Relaxed structures: Ni3In with Zn on 2 of 18 Ni sites

The cell and atoms relaxed within their starting symmetry. The learned potential PET-MAD chose the sites of any additives.

The crystal (In6Ni16Zn2), relaxed in r2SCAN:
{"group": "C2/c", "cell": {"a": 10.03, "b": 9.046, "c": 6.836, "beta": 95.43}, "sites": [["In", "4e", 0, 0.0877, 0.75], ["In", "8f", 0.1761, 0.409, 0.5862], ["Ni", "8f", 0.0756, 0.1683, 0.4075], ["Ni", "8f", 0.0858, 0.3371, 0.9242], ["Ni", "8f", 0.165, 0.0973, 0.082], ["Ni", "8f", 0.2441, 0.3328, 0.2352], ["Zn", "4e", 0, 0.4009, 0.25]]}
